Tetragonal AuCd2AlS4 from first principles

AuCd2AlS4 was built from AgCd2AlS4 (I-42m; itself a constructed crystal) by replacing Ag by Au.

Method
The geometry is from r2SCAN (our DFT code, 500 eV cutoff) under symmetry constraints. Values from the hybrid HSE06 (VASP) and PBEsol (our DFT code) follow a separate relaxation.

Computing times, on virtual CPUs of a shared AMD EPYC server
Method | k-points | One run
r2SCAN (our DFT code) | 6×6×6 | 55 s on 1 CPU
PBEsol (our DFT code) | 6×6×6 | 36 s on 1 CPU
r2SCAN+rVV10+SOC (our DFT code) | 6×6×6 | 61 s on 2 CPUs
DD-RSH-CAM (our DFT code) | 3×3×3 | 58 s on 1 CPU
HSE06 (VASP) | 3×3×3 | not given
One run is the wall time to compute the 8-atom cell from scratch, at fixed geometry with those k-points, plus any analysis of its bands, orbitals and charges, which differs between methods. One run of DD-RSH-CAM (our DFT code) leaves out the run for its permittivity. Semilocal runs correct the energies, forces and stresses of HSE06 (VASP) for a coarse k-mesh, and a single run's time leaves them out.

A machine-learned potential finds that this structure, once disturbed, distorts and gains at least 8 meV per atom. The formation energy's elemental references include the S8 molecule. The HSE06 k-mesh is coarse, which can put its gap about 0.05 eV off.

Structure
data_AuCd2AlS4
_symmetry_space_group_name_H-M 'I-42m'
_symmetry_Int_Tables_number 121
_cell_length_a 5.753
_cell_length_b 5.753
_cell_length_c 11.133
_cell_angle_alpha 90
_cell_angle_beta 90
_cell_angle_gamma 90
loop_
_atom_site_label
_atom_site_fract_x
_atom_site_fract_y
_atom_site_fract_z
Al1 0 0 0.5
S1 0.2705 0.2705 0.1147
Au1 0 0 0
Cd1 0 0.5 0.25

Al has 4 S at 2.26 Å; Cd has 4 S at 2.54 Å; Au has 4 S at 2.54 Å.

Properties
Property | r2SCAN | HSE06 | PBEsol
Band gap (eV) | 1.18 | 1.84 | 0.69
Formation energy (eV/atom) | −0.784 | −0.724 | −0.628
Volume per atom (Å³) | 23.03 | 23.15 | 22.47
Harmonic-mean electron mass (m_e) | 0.172 | 0.185 | 0.124
Harmonic-mean hole mass (m_e) | n/a | n/a | 0.43
Highest TO phonon at Γ (cm⁻¹) | 424 | n/a | 417

In r2SCAN the valence edge is mainly S p and Au d; the conduction edge is mainly Cd s and S s. r2SCAN+rVV10+SOC in our DFT code disagrees on the harmonic-mean hole mass, giving 0.87 m_e. AK13 in the program VASP disagrees on the harmonic-mean electron mass, giving 0.293 m_e.

Stability
At 0 K, r2SCAN finds it unstable, with imaginary vibration at the zone centre (down to 38i cm⁻¹).